Relaxed surfaces of Hf2Sn (P63/mmc)

Miller indices refer to the conventional cell with roughly a = 5.0 Å, c = 6.1 Å. A slab's termination, or an adsorbate's site, needn't be the most stable one. Unless it was free, the lattice is the bulk crystal's, which may come from another functional.

A (0001) slab (12 Hf and 6 Sn atoms), relaxed in r2SCAN+rVV10 with the first 9 atoms held:
18
Lattice="4.9773 0 0 -2.4886 4.3105 0 0 0 31.2137" pbc="T T F"
Hf 2.489 1.437 11.922
Sn 0 2.874 11.922
Hf 0 0 13.396
Sn 2.489 1.437 14.87
Hf 0 2.874 14.87
Hf 0 0 16.344
Hf 2.489 1.437 17.818
Sn 0 2.874 17.818
Hf 0 0 19.292
Hf 0 0 7.712
Sn 2.489 1.437 8.629
Hf 0 2.874 9.093
Hf 0 0 10.476
Sn 2.489 1.437 20.734
Hf 0 2.874 20.809
Hf 0 0 22.228
Hf 2.489 1.437 23.585
Sn 0 2.874 23.862
